Relaxed structures: Sc3NTe3

In Sc3NTe3, every Sc atom was replaced by Y, In, Sb or Lu. Each began in the structure of Sc3NTe3, and the atoms and the lattice relaxed within its symmetry.

In3NTe3 (P-62m), held on the lattice of Sc3NTe3, relaxed in PBEsol (VASP):
{"group": "P-62m", "cell": {"a": 7.08, "c": 3.807}, "sites": [["In", "3g", 0, 0.2978, 0.5], ["N", "1b", 0, 0, 0.5], ["Te", "3f", 0, 0.6126, 0]]}
